Relaxed point defects in SbAsLi6 (I41/amd)

Each is one defect in a periodic cell, named by the atoms that it adds and removes. Nearby atoms may have rearranged, and its site needn't be the most stable one. Unless it was free, the lattice is the bulk crystal's, which may come from another functional.

One As vacancy (As9Li60Sb10, charge +3), relaxed in r2SCAN:
79
Lattice="9.4752 3.1584 -6.3946 -3.1584 9.4752 -6.3946 9.4752 3.1584 6.3946" pbc="T T T"
Sb 6.306 9.512 -9.557
As 9.486 12.611 -9.592
Li 4.541 11.068 -8.182
Li 8.066 11.056 -8.174
Li 4.656 7.743 -7.991
Li 7.931 7.718 -8.02
Li 11.044 11.163 -7.987
Li 11.074 14.065 -8.022
Li 6.307 9.196 -6.62
Li -0.046 9.484 -6.61
As 6.297 6.339 -6.408
Sb 3.165 9.528 -6.404
Sb 9.415 9.486 -6.39
As 12.611 12.614 -6.384
Li 3.158 6.314 -6.184
Li 9.458 6.272 -6.18
Li 9.752 12.626 -6.173
Li 4.906 4.75 -4.823
Li 7.701 4.752 -4.815
Li 11.239 4.751 -4.815
Li -1.389 7.874 -4.817
Li 1.409 7.88 -4.824
Li 4.846 7.901 -4.804
Li 7.747 7.874 -4.77
Li 11.212 7.885 -4.822
Li 11.205 10.975 -4.803
Li 14.05 11.059 -4.822
Li 11.228 14.247 -4.773
Li 14.028 14.199 -4.813
Li 4.738 10.881 -4.618
Li 7.874 10.853 -4.608
Li 9.475 3.159 -3.566
Li 3.27 3.277 -3.311
Li 3.04 9.352 -3.313
Li 9.612 9.378 -3.272
Li 15.655 9.572 -3.276
As 6.301 3.176 -3.192
Sb 3.159 6.314 -3.198
Sb 9.487 6.275 -3.164
As 6.293 9.458 -3.199
As 12.63 9.473 -3.199
Sb 9.437 12.62 -3.233
Li 0.119 6.203 -3.087
Li 6.195 6.43 -3.086
Li 12.729 6.456 -3.123
Li 12.535 12.496 -3.126
Li 7.725 4.734 -1.775
Li 11.253 4.717 -1.792
Li 4.713 1.725 -1.624
Li 1.596 1.769 -1.581
Li 1.59 4.567 -1.576
Li 4.745 4.623 -1.593
Li 11.131 8.048 -1.594
Li 4.72 8.064 -1.573
Li 7.858 8.069 -1.625
Li 14.22 8.054 -1.576
Li 17.353 8.081 -1.582
Li 4.717 10.859 -1.583
Li 7.906 10.869 -1.585
Li 11.046 10.892 -1.576
Li 3.154 6.312 -0.214
Li 15.831 6.299 -0.218
Li 9.479 6.592 -0.222
As 3.182 3.178 0.01
Sb 6.363 6.302 0.003
Sb 12.617 6.265 -0.011
As 9.495 9.452 -0.014
Li 6.04 3.162 0.221
Li 6.328 9.515 0.213
Li 4.56 1.54 1.622
Li 4.584 4.817 1.592
Li 8.041 7.918 1.621
Li 10.941 7.883 1.59
Li 7.908 4.932 1.786
Li 11.05 4.907 1.772
Sb 6.357 3.168 3.161
As 9.489 6.325 3.191
Li 9.472 3.164 3.562
Sb 9.47 3.156 6.389

One Sb vacancy (As10Li60Sb9, charge +3), relaxed in r2SCAN:
79
Lattice="9.4752 3.1584 -6.3946 -3.1584 9.4752 -6.3946 9.4752 3.1584 6.3946" pbc="T T T"
Sb 6.316 9.527 -9.662
As 9.43 12.619 -9.665
Li 6.316 12.63 -9.5
Li 4.757 7.728 -7.996
Li 7.883 7.774 -8.035
Li 4.701 11.197 -7.983
Li 7.937 11.201 -7.981
Li 11.059 11.23 -7.996
Li 11.008 14.02 -8.033
Li 0.27 9.505 -6.574
Li 6.316 9.524 -6.641
As 6.377 6.313 -6.397
Sb 3.179 9.458 -6.399
Sb 9.488 9.5 -6.393
As 6.322 12.631 -6.398
As 12.636 12.686 -6.394
Li 3.156 6.315 -6.191
Li 9.441 6.584 -6.218
Li 9.425 12.629 -6.151
Li 4.891 4.78 -4.804
Li 1.429 7.851 -4.802
Li 4.917 7.89 -4.797
Li 7.706 7.942 -4.76
Li 11.266 7.896 -4.805
Li 4.888 11.014 -4.812
Li 7.752 11.014 -4.808
Li 14.004 11.047 -4.805
Li 11.221 11.068 -4.795
Li 11.174 14.193 -4.76
Li 7.638 4.86 -4.703
Li 11.332 4.858 -4.697
Li -1.319 7.764 -4.708
Li 13.937 14.089 -4.695
Li 3.18 3.23 -3.477
Li 3.134 9.399 -3.475
Li 9.563 9.439 -3.479
Li 15.697 9.505 -3.481
As 6.362 3.167 -3.27
Sb 9.485 6.26 -3.267
Sb 3.163 6.314 -3.203
As 12.634 9.472 -3.2
As 6.309 9.519 -3.129
Sb 9.424 12.623 -3.132
Li 0.078 6.294 -2.923
Li 6.247 6.337 -2.926
Li 12.673 6.408 -2.921
Li 12.607 12.537 -2.92
Li 1.709 1.838 -1.695
Li 17.252 8.172 -1.703
Li 4.613 10.791 -1.695
Li 8.019 10.777 -1.705
Li 4.787 1.767 -1.641
Li 1.623 4.584 -1.597
Li 4.735 4.556 -1.605
Li 7.856 4.587 -1.587
Li 11.093 4.589 -1.593
Li 4.696 8.046 -1.599
Li 7.913 8.01 -1.639
Li 11.04 8.058 -1.606
Li 14.212 8.104 -1.594
Li 11.059 10.84 -1.598
Li 9.477 6.262 -0.25
Li 3.158 6.315 -0.211
Li 15.524 6.279 -0.177
As 3.164 3.101 -0.002
Sb 6.298 6.29 -0.003
Sb 12.609 6.333 -0.006
As 9.424 9.473 -0.006
Li 6.365 3.158 0.244
Li 6.353 9.203 0.17
Li 4.619 1.59 1.634
Li 4.574 4.721 1.598
Li 8.042 4.771 1.583
Li 10.909 4.777 1.58
Li 8.087 7.846 1.634
Li 10.875 7.895 1.597
Li 9.478 3.162 3.1
Sb 6.374 3.162 3.263
As 9.486 6.267 3.262

One interstitial As atom (As11Li60Sb10, charge +1), loosely relaxed in r2SCAN:
81
Lattice="9.4752 3.1584 -6.3946 -3.1584 9.4752 -6.3946 9.4752 3.1584 6.3946" pbc="T T T"
Li 6.301 12.619 -9.87
As 9.496 12.665 -9.706
Sb 6.28 9.487 -9.616
Li 8.278 10.951 -8.36
Li 11.062 11.209 -8.06
Li 7.921 7.713 -8.016
Li 11.019 14.01 -7.988
Li 4.617 7.83 -7.925
Li 4.735 11.345 -7.885
Li 6.433 9.358 -6.681
Li 0.006 9.542 -6.512
As 7.088 11.805 -6.513
Sb 9.449 3.164 -6.389
As 6.25 6.388 -6.41
Sb 9.592 9.351 -6.368
Sb 3.122 9.547 -6.394
As 12.548 12.653 -6.373
Li 3.123 6.332 -6.209
Li 9.528 6.338 -6.216
Li 9.562 12.509 -6.122
Li 4.827 7.972 -4.864
Li 4.998 11.114 -4.912
Li 4.844 4.748 -4.813
Li 11.195 4.743 -4.813
Li 7.68 4.784 -4.825
Li -1.411 7.844 -4.844
Li 11.287 7.828 -4.791
Li 1.416 7.89 -4.813
Li 7.738 7.885 -4.784
Li 13.929 11.115 -4.803
Li 11.161 14.185 -4.783
Li 14.025 14.224 -4.81
Li 11.218 11.028 -4.733
Li 7.946 10.705 -4.491
Li 3.058 3.072 -3.46
Li 3.18 9.574 -3.468
As 6.256 3.137 -3.284
Li 9.752 9.322 -3.251
Sb 3.134 6.318 -3.24
Sb 9.46 6.302 -3.202
Li 15.422 9.654 -3.183
Sb 9.445 12.604 -3.158
Li 0.232 5.988 -3.093
Li 6.064 6.611 -3.069
As 6.211 9.451 -3.14
As 12.604 9.479 -3.116
Li 12.594 6.2 -2.95
Li 12.624 12.769 -2.957
Li 7.526 4.823 -1.903
Li 4.69 4.579 -1.66
Li 1.584 1.717 -1.562
Li 4.706 1.782 -1.602
Li 4.584 8.135 -1.569
Li 7.836 8.084 -1.616
Li 4.685 10.922 -1.575
Li 7.891 10.885 -1.564
Li 10.994 4.439 -1.509
Li 1.685 4.51 -1.544
Li 11.088 7.985 -1.536
Li 14.148 8.032 -1.525
Li 17.311 8.089 -1.53
Li 11.045 10.924 -1.547
Li 9.289 6.401 -0.267
Li 3.134 6.318 -0.229
Li 15.735 6.244 -0.126
As 3.205 3.146 0.024
Sb 12.597 6.246 -0.012
Sb 6.142 6.448 0.003
As 9.485 9.42 -0.01
As 8.602 3.956 0.125
Li 6.213 9.47 0.154
Li 6.15 3.251 0.305
Li 10.747 4.676 1.496
Li 10.915 7.815 1.515
Li 4.567 1.612 1.611
Li 7.995 7.924 1.609
Li 4.526 4.785 1.67
Li 7.737 5.139 1.981
Sb 6.281 3.195 3.266
As 9.532 6.349 3.27
Li 9.427 3.204 3.473

One interstitial As atom (As11Li60Sb10, charge +3), loosely relaxed in r2SCAN:
81
Lattice="9.4752 3.1584 -6.3946 -3.1584 9.4752 -6.3946 9.4752 3.1584 6.3946" pbc="T T T"
Li 6.383 12.652 -9.742
Sb 6.473 9.646 -9.505
As 9.523 12.651 -9.513
Li 7.848 7.727 -8
Li 4.859 7.821 -7.971
Li 4.759 11.23 -7.991
Li 11.087 14.03 -7.953
Li 11.166 11.17 -7.853
Li 7.892 11.321 -7.907
Li -0.058 9.609 -6.686
Li 6.345 9.556 -6.552
Sb 9.456 3.175 -6.397
As 6.295 6.296 -6.401
Sb 3.155 9.467 -6.42
Sb 9.428 9.465 -6.386
As 12.829 12.568 -6.255
Li 3.232 6.356 -6.154
Li 9.347 12.71 -6.201
Li 9.613 6.358 -6.123
As 13.103 10.038 -5.849
Li 1.403 7.923 -4.883
Li 4.91 4.753 -4.779
Li 7.778 4.757 -4.784
Li 4.912 7.909 -4.801
Li 7.71 7.854 -4.832
Li -1.372 8.005 -4.845
Li 4.902 11.021 -4.767
Li 7.705 11.095 -4.773
Li 11.202 4.709 -4.744
Li 11.225 7.943 -4.675
Li 11.024 11.115 -4.723
Li 11.227 14.252 -4.745
Li 14.129 14.299 -4.684
Li 14.463 11.333 -4.448
Li 3.06 9.463 -3.488
Li 3.204 3.212 -3.402
Li 15.966 9.313 -3.362
Li 9.251 9.443 -3.361
As 12.769 9.632 -3.294
As 6.314 3.189 -3.162
Sb 3.112 6.296 -3.22
As 6.34 9.461 -3.21
Sb 9.451 12.686 -3.228
Sb 9.465 6.335 -3.141
Li 6.375 6.286 -3.04
Li -0.043 6.75 -2.967
Li 12.661 6.106 -2.939
Li 12.61 12.696 -2.932
Li 1.072 4.551 -2.089
Li 1.501 1.777 -1.681
Li 4.779 8.055 -1.72
Li 4.805 10.898 -1.659
Li 4.725 1.762 -1.614
Li 7.916 4.538 -1.625
Li 4.772 4.589 -1.576
Li 11.026 4.608 -1.569
Li 11.016 8.037 -1.583
Li 7.887 8.087 -1.573
Li 14.239 8.052 -1.64
Li 17.404 8.068 -1.555
Li 7.888 10.958 -1.624
Li 10.99 10.964 -1.607
Li 2.451 5.363 -0.71
Li 15.828 6.529 -0.193
Li 9.522 6.279 -0.105
As 9.473 9.507 -0.056
As 3.075 3.088 0.006
As 9.451 3.186 0.011
Sb 12.671 6.332 -0.013
Sb 6.296 6.367 0.059
Li 6.355 3 0.164
Li 6.396 9.641 0.171
Li 10.85 7.93 1.538
Li 4.549 1.537 1.583
Li 4.588 4.568 1.593
Li 8.005 4.596 1.57
Li 10.877 4.759 1.6
Li 8.076 8.017 1.65
As 9.299 6.19 3.039
Sb 6.297 3.088 3.223
Li 9.446 3.232 3.363

One interstitial As atom (As11Li60Sb10, charge -1), loosely relaxed in r2SCAN:
81
Lattice="9.4752 3.1584 -6.3946 -3.1584 9.4752 -6.3946 9.4752 3.1584 6.3946" pbc="T T T"
Li 6.348 12.611 -10.045
As 9.625 12.679 -9.864
Sb 6.326 9.381 -9.773
Li 8.095 11.165 -8.452
Li 4.575 11.143 -8.443
Li 10.942 11.217 -7.984
Li 4.791 7.865 -7.914
Li 7.73 7.874 -7.887
Li 10.949 14.004 -7.93
Li 6.325 10.248 -6.645
Li 0.109 9.524 -6.461
As 6.212 6.32 -6.359
Sb 3.316 9.607 -6.392
Sb 9.336 9.628 -6.405
As 12.628 12.523 -6.422
Li 9.43 6.426 -6.322
Li 3.16 6.307 -6.181
Li 8.713 12.625 -6.133
As 6.304 12.613 -5.227
Li 7.685 4.786 -4.878
Li 11.248 4.843 -4.906
Li -1.359 7.826 -4.903
Li 11.194 7.97 -4.886
Li 14.068 10.972 -4.882
Li 11.086 11.103 -4.876
Li 11.077 14.044 -4.897
Li 14.015 14.119 -4.904
Li 4.821 4.764 -4.833
Li 1.494 7.87 -4.846
Li 4.901 7.998 -4.807
Li 7.688 8.011 -4.849
Li 4.843 10.849 -4.339
Li 7.812 10.871 -4.336
As 6.159 3.114 -3.457
Sb 9.485 6.415 -3.376
Li 3.391 3.193 -3.302
Li 2.926 9.419 -3.297
Li 15.629 9.573 -3.266
Sb 3.156 6.313 -3.197
Li 9.679 9.391 -3.245
As 12.635 9.473 -3.197
Li 0.041 6.074 -3.098
Li 6.269 6.546 -3.091
Li 12.733 6.509 -3.146
Li 12.546 12.452 -3.135
Sb 9.573 12.63 -3.014
As 6.348 9.317 -2.927
Li 7.706 4.619 -2.053
Li 11.25 4.661 -2.052
Li 1.598 4.648 -1.556
Li 4.841 4.569 -1.588
Li 4.703 7.973 -1.555
Li 1.634 1.793 -1.506
Li 4.852 1.787 -1.536
Li 8.056 7.92 -1.505
Li 11.018 7.928 -1.524
Li 14.141 8.042 -1.515
Li 17.267 8.095 -1.487
Li 4.675 10.836 -1.505
Li 7.99 10.861 -1.491
Li 11.135 10.916 -1.506
As 9.501 3.173 -1.169
Li 9.485 5.585 -0.298
Li 3.147 6.315 -0.212
Li 15.674 6.297 -0.065
As 3.17 3.265 -0.029
Sb 6.444 6.159 -0.016
Sb 12.481 6.185 0.01
As 9.59 9.462 0.02
Li 6.333 9.353 0.059
Li 7.061 3.153 0.272
Li 4.719 1.736 1.5
Li 4.71 4.695 1.52
Li 8.106 7.787 1.523
Li 10.887 7.781 1.587
Li 7.979 4.911 2.036
Li 10.932 4.922 2.048
Sb 6.225 3.155 3.381
As 9.418 6.461 3.459
Li 9.456 3.179 3.649
Sb 9.469 3.158 6.388

One interstitial As atom (As11Li60Sb10, charge +2, atomic moments summing to 0.5 μB), loosely relaxed in r2SCAN:
81
Lattice="9.4752 3.1584 -6.3946 -3.1584 9.4752 -6.3946 9.4752 3.1584 6.3946" pbc="T T T"
Li 6.329 12.599 -9.897
As 9.511 12.69 -9.713
Sb 6.277 9.468 -9.639
Li 8.296 10.968 -8.459
Li 11.074 11.203 -8.056
Li 4.56 7.796 -7.966
Li 7.902 7.75 -7.999
Li 4.647 11.271 -7.998
Li 11.03 13.999 -7.971
As 6.92 11.589 -6.669
Li 6.221 9.203 -6.646
Li 0.002 9.542 -6.532
Sb 9.444 3.166 -6.388
As 6.225 6.397 -6.407
Sb 9.529 9.44 -6.372
Sb 3.119 9.55 -6.391
As 12.573 12.625 -6.371
Li 3.118 6.324 -6.194
Li 9.507 6.319 -6.236
Li 9.511 12.505 -6.136
Li -1.4 7.851 -4.874
Li 4.979 11.078 -4.868
Li 4.857 4.759 -4.819
Li 7.684 4.777 -4.82
Li 11.191 4.756 -4.831
Li 11.267 7.846 -4.761
Li 1.421 7.892 -4.814
Li 4.788 7.947 -4.805
Li 7.724 7.903 -4.781
Li 13.932 11.104 -4.792
Li 11.158 14.178 -4.794
Li 14.013 14.227 -4.803
Li 11.199 11.044 -4.747
Li 7.873 10.767 -4.483
Li 3.129 9.576 -3.451
Li 3.184 3.15 -3.396
As 6.247 3.155 -3.262
Sb 3.137 6.313 -3.22
Sb 9.467 6.32 -3.218
Li 9.693 9.356 -3.246
Li 15.458 9.65 -3.188
Sb 9.425 12.621 -3.167
Li 0.22 5.989 -3.148
Li 6.113 6.563 -3.082
As 6.222 9.434 -3.119
As 12.594 9.493 -3.146
Li 12.594 6.153 -2.96
Li 12.547 12.718 -2.997
Li 7.623 4.786 -1.876
Li 1.585 1.741 -1.566
Li 4.701 1.793 -1.583
Li 1.673 4.552 -1.564
Li 4.71 4.607 -1.63
Li 11.118 8.01 -1.573
Li 4.604 8.103 -1.58
Li 7.849 8.066 -1.603
Li 4.685 10.905 -1.572
Li 7.891 10.886 -1.56
Li 10.972 4.439 -1.533
Li 14.141 8.033 -1.545
Li 17.297 8.098 -1.517
Li 11.023 10.924 -1.546
Li 9.425 6.472 -0.276
Li 3.146 6.313 -0.187
Li 15.737 6.253 -0.134
As 3.17 3.202 0.018
Sb 12.603 6.239 -0.013
Sb 6.206 6.387 0.036
As 9.503 9.405 -0.001
Li 6.223 9.496 0.132
As 8.839 4.021 0.192
Li 6.223 3.301 0.299
Li 10.948 7.814 1.543
Li 4.57 1.643 1.577
Li 8.012 7.903 1.6
Li 4.524 4.77 1.682
Li 10.837 4.807 1.666
Li 7.773 5.094 2.023
Sb 6.287 3.176 3.258
As 9.515 6.391 3.314
Li 9.42 3.212 3.506

One interstitial Sb atom (As10Li60Sb11, charge +1), loosely relaxed in r2SCAN:
81
Lattice="9.4752 3.1584 -6.3946 -3.1584 9.4752 -6.3946 9.4752 3.1584 6.3946" pbc="T T T"
Li 7.035 12.089 -10.174
As 9.636 12.486 -9.711
Sb 6.364 9.447 -9.586
Li 4.645 11.326 -8.204
Li 4.725 7.779 -7.952
Li 7.996 11.198 -8.006
Li 11.09 14.003 -7.965
Li 7.871 7.751 -7.899
Li 11.045 11.182 -7.932
Li 6.238 9.603 -6.601
Li 0.008 9.492 -6.499
Sb -3.145 9.434 -6.366
Sb 3.177 9.542 -6.415
As 6.301 6.334 -6.308
Sb 9.517 9.421 -6.286
As 12.624 12.6 -6.328
Li 3.167 6.23 -6.222
Li 9.479 6.292 -6.213
Sb 6.444 12.622 -6.079
Li 9.413 12.549 -5.983
Li -1.194 7.573 -4.981
Li 1.494 7.794 -4.879
Li 4.795 7.97 -4.888
Li 4.856 4.757 -4.803
Li 11.252 4.781 -4.751
Li 11.329 7.911 -4.815
Li 7.677 7.957 -4.81
Li 11.106 14.131 -4.831
Li 7.753 4.618 -4.675
Li 11.232 11.038 -4.724
Li 14.023 11.055 -4.726
Li 14.014 14.264 -4.712
Li 7.884 10.834 -4.559
Li 4.751 10.952 -4.608
Li 3.289 3.199 -3.39
Li 2.988 9.337 -3.391
As 5.964 3.067 -3.299
Li 15.739 9.567 -3.317
Sb 3.134 6.31 -3.188
Sb 9.52 6.469 -3.233
Li 6.051 6.658 -3.24
As 6.245 9.435 -3.151
Li 9.707 9.483 -3.182
As 12.666 9.451 -3.137
Sb 9.473 12.584 -3.096
Li 12.808 6.55 -3.018
Li 12.521 12.713 -2.995
Li 0.082 6.203 -2.924
Li 6.334 12.634 -2.906
As 9.209 3.976 -2.206
Li 7.092 4.754 -1.893
Li 11.508 4.529 -1.773
Li 4.594 4.575 -1.559
Li 7.856 8.049 -1.563
Li 4.66 8.077 -1.55
Li 7.897 10.845 -1.552
Li 4.679 10.883 -1.568
Li 1.608 1.744 -1.539
Li 4.675 1.757 -1.522
Li 1.629 4.558 -1.522
Li 11.114 7.986 -1.532
Li 14.278 8.082 -1.51
Li 17.345 8.057 -1.511
Li 11.118 10.918 -1.528
Li 9.399 6.054 -0.342
Li 3.164 6.394 -0.153
Li 15.727 6.272 -0.085
As 9.576 9.375 -0.09
Sb 6.28 6.339 0.037
Sb 12.625 6.279 -0.018
As 3.172 3.157 0.08
Li 6.148 9.474 0.242
Li 6.376 3.162 0.313
Li 4.615 1.595 1.625
Li 4.63 4.774 1.601
Li 8.109 7.849 1.574
Li 10.882 7.82 1.591
Li 8.003 4.858 1.821
Li 10.988 4.894 1.825
Sb 6.306 3.176 3.277
As 9.471 6.367 3.336

One interstitial Sb atom (As10Li60Sb11, charge +3), loosely relaxed in r2SCAN:
81
Lattice="9.4752 3.1584 -6.3946 -3.1584 9.4752 -6.3946 9.4752 3.1584 6.3946" pbc="T T T"
Li 6.348 12.48 -9.89
As 9.292 12.438 -9.755
Sb 6.257 9.386 -9.575
Li 11.026 11.151 -8.068
Li 4.717 7.647 -7.968
Li 7.856 7.688 -8.029
Li 7.775 11.109 -8.015
Li 4.729 11.164 -7.988
Li 11.946 14.458 -7.091
Li 6.268 9.289 -6.586
Li -0.089 9.366 -6.42
Sb 3.131 9.442 -6.395
Sb 9.364 9.402 -6.372
Sb 15.742 15.757 -6.401
As 6.344 6.306 -6.348
As 12.673 12.334 -6.267
Li 9.346 6.231 -6.192
Li 3.184 6.326 -6.165
Sb 9.451 12.569 -6.186
Li -1.533 7.714 -4.866
Li 11.146 7.9 -4.886
Li 11.167 4.77 -4.786
Li 1.403 7.808 -4.808
Li 4.872 7.85 -4.756
Li 4.876 10.991 -4.778
Li 14.024 14.139 -4.788
Li 4.881 4.757 -4.682
Li 7.694 7.86 -4.71
Li 7.634 10.904 -4.709
Li 11.228 10.872 -4.676
Li 14.037 10.862 -4.672
Li 7.854 4.807 -4.564
Li 11.236 14.217 -4.582
Li 3.168 9.446 -3.429
Li 15.797 9.44 -3.382
Li 3.093 3.217 -3.268
Li 9.457 9.342 -3.285
As 6.353 3.156 -3.203
Sb 3.128 6.266 -3.19
As 6.268 9.399 -3.157
Sb 9.446 12.572 -3.174
Sb 9.5 6.341 -3.149
Li 12.404 6.722 -3.089
As 12.598 9.363 -3.116
Li -0.072 6.285 -3.049
Li 6.312 12.57 -2.963
Li 6.302 6.31 -2.937
Li 12.697 12.503 -2.944
Li 13.577 4.69 -2.231
Li 10.947 4.534 -1.672
Li 17.397 8.038 -1.669
Li 1.532 1.733 -1.561
Li 4.744 1.71 -1.581
Li 4.737 4.55 -1.585
Li 7.907 4.539 -1.62
Li 1.531 4.575 -1.579
Li 4.723 7.957 -1.633
Li 14.264 8.006 -1.576
Li 4.82 10.811 -1.584
Li 7.827 10.788 -1.553
Li 11.041 10.824 -1.553
Li 7.866 7.998 -1.544
Li 10.984 8.04 -1.475
Li 9.379 6.23 -0.158
Li 3.185 6.305 -0.229
As 3.127 3.149 -0.023
Sb 6.304 6.224 0.034
Sb 12.718 6.302 0.022
As 9.447 9.417 0.009
As 9.48 3.176 0.072
Li 6.26 3.132 0.216
Li 16.098 6.922 0.159
Li 6.228 9.264 0.263
Li 4.512 1.547 1.518
Li 4.561 4.69 1.599
Li 8.038 7.833 1.61
Li 10.857 7.872 1.614
Li 8.027 4.691 1.677
Li 10.842 4.788 1.69
As 9.451 6.304 3.211
Sb 6.268 3.041 3.27

One interstitial Sb atom (As10Li60Sb11, charge -1), loosely relaxed in r2SCAN:
81
Lattice="9.4752 3.1584 -6.3946 -3.1584 9.4752 -6.3946 9.4752 3.1584 6.3946" pbc="T T T"
Li 6.299 12.589 -9.826
Sb 6.314 9.404 -9.697
As 9.496 12.524 -9.717
Li 4.374 10.93 -8.462
Li 4.701 7.704 -8.075
Li 7.894 7.745 -8.037
Li 11.027 14.095 -7.982
Li 10.933 11.184 -7.897
Li 7.87 11.451 -7.843
Li 6.307 9.282 -6.803
Li 0.05 9.454 -6.529
As 6.371 6.431 -6.408
Sb 3.059 9.327 -6.381
Sb 9.387 9.493 -6.405
Sb 5.469 11.753 -6.362
As 12.537 12.577 -6.371
Li 9.381 6.409 -6.279
Li 3.152 6.322 -6.133
Li 9.557 12.796 -6.012
Li 11.219 4.786 -4.854
Li 4.984 4.906 -4.862
Li 1.321 7.741 -4.868
Li -1.473 7.845 -4.861
Li 11.173 7.924 -4.864
Li 11.114 10.966 -4.871
Li 14.092 10.995 -4.86
Li 14.039 14.151 -4.879
Li 7.784 4.779 -4.842
Li 7.704 7.946 -4.788
Li 7.61 11.066 -4.837
Li 11.244 14.254 -4.754
Li 4.917 7.918 -4.726
Li 4.61 10.68 -4.284
Li 15.98 9.398 -3.462
Li 9.352 9.481 -3.414
As 6.291 3.267 -3.342
Li 3.498 3.412 -3.339
Sb 9.475 6.379 -3.29
Li 2.776 9.188 -3.309
As 12.612 9.479 -3.273
Sb 3.15 6.319 -3.16
Li 12.425 12.248 -3.167
Li 12.812 6.672 -3.104
Sb 9.49 12.583 -3.135
As 6.366 9.392 -2.999
Li 6.264 12.594 -2.969
Li 6.42 6.267 -2.94
Li -0.15 6.426 -2.941
Li 11.381 4.82 -2.018
Li 11.1 8.106 -1.667
Li 4.766 1.706 -1.597
Li 1.623 1.759 -1.552
Li 1.571 4.601 -1.603
Li 4.724 8.014 -1.573
Li 7.931 7.981 -1.583
Li 7.9 10.889 -1.55
Li 7.994 4.464 -1.509
Li 4.839 4.601 -1.537
Li 17.371 8.047 -1.548
Li 14.294 8.173 -1.55
Li 4.663 10.846 -1.507
Li 10.967 10.795 -1.549
Li 9.678 6.448 -0.36
Li 3.144 6.304 -0.214
Li 15.725 6.375 -0.118
As 3.233 3.196 0.01
As 10.398 4.103 -0.013
Sb 6.389 6.255 -0.002
Sb 12.73 6.472 0.013
As 9.435 9.363 -0.013
Sb 6.321 12.634 -0.004
Li 6.41 9.352 0.093
Li 6.163 3.152 0.403
Li 8.31 4.722 1.459
Li 4.554 1.54 1.647
Li 4.614 4.838 1.563
Li 8.094 7.837 1.579
Li 10.877 7.89 1.687
Li 11.144 5.057 2
Sb 6.275 3.21 3.28
As 9.431 6.345 3.335

One interstitial Sb atom (As10Li60Sb11, charge +2, atomic moments summing to 0.5 μB), loosely relaxed in r2SCAN:
81
Lattice="9.4752 3.1584 -6.3946 -3.1584 9.4752 -6.3946 9.4752 3.1584 6.3946" pbc="T T T"
Li 7.144 11.958 -10.297
As 9.624 12.463 -9.695
Sb 6.346 9.441 -9.573
Li 4.624 11.241 -8.121
Li 7.995 11.176 -8.001
Li 11.114 13.998 -7.971
Li 4.723 7.752 -7.945
Li 7.89 7.754 -7.915
Li 11.056 11.19 -7.911
Li 6.262 9.537 -6.598
Li -0.026 9.541 -6.514
Sb 3.157 9.505 -6.414
As 6.327 6.33 -6.334
Sb 9.491 9.445 -6.281
As 12.624 12.631 -6.302
Li 3.139 6.233 -6.244
Li 9.428 6.31 -6.183
Li 9.491 12.593 -6.006
Li -1.165 7.477 -5.065
Li 1.486 7.775 -4.9
Li 4.825 7.922 -4.854
Li 4.878 4.783 -4.826
Li 7.663 7.948 -4.791
Li 11.291 7.912 -4.809
Li 11.167 14.176 -4.784
Li 7.726 4.653 -4.702
Li 11.214 4.769 -4.731
Li 4.771 10.943 -4.651
Li 11.21 11.037 -4.725
Li 13.995 11.053 -4.708
Li 14.035 14.316 -4.659
Li 7.825 10.886 -4.614
Li 3.266 3.229 -3.376
Li 3.011 9.333 -3.427
Li 15.767 9.576 -3.308
As 6.051 3.178 -3.198
Sb 3.136 6.308 -3.183
Sb 9.465 6.388 -3.174
As 6.257 9.437 -3.16
Li 9.632 9.502 -3.195
Li 6.093 6.524 -3.105
Li 12.848 6.517 -3.056
As 12.643 9.452 -3.143
Sb 9.45 12.62 -3.126
Li 12.546 12.636 -2.995
Li 0.089 6.23 -2.902
As 9.253 3.851 -2.424
Li 11.499 4.565 -1.728
Li 7.266 4.73 -1.585
Li 11.17 7.98 -1.584
Li 4.644 8.093 -1.565
Li 7.881 10.839 -1.564
Li 4.688 10.876 -1.598
Li 1.59 1.771 -1.543
Li 4.677 1.756 -1.53
Li 1.614 4.56 -1.507
Li 4.614 4.613 -1.509
Li 7.817 8.055 -1.534
Li 14.286 8.083 -1.527
Li 17.353 8.069 -1.54
Li 11.089 10.908 -1.541
Li 9.527 6.27 -0.265
Li 15.774 6.267 -0.152
Li 3.152 6.399 -0.137
As 9.613 9.311 -0.127
Sb 12.668 6.282 -0.002
Sb 6.327 12.599 0.006
As 3.175 3.149 0.112
Sb 9.502 3.243 0.125
Sb 6.229 6.398 0.064
Li 6.044 9.484 0.271
Li 6.205 3.099 0.354
Li 4.586 1.548 1.648
Li 4.617 4.81 1.621
Li 10.905 7.845 1.626
Li 8.101 7.859 1.582
Li 7.967 4.891 1.742
Li 10.968 4.9 1.776
Sb 6.321 3.17 3.251
As 9.467 6.363 3.305
Li 9.468 3.197 3.483
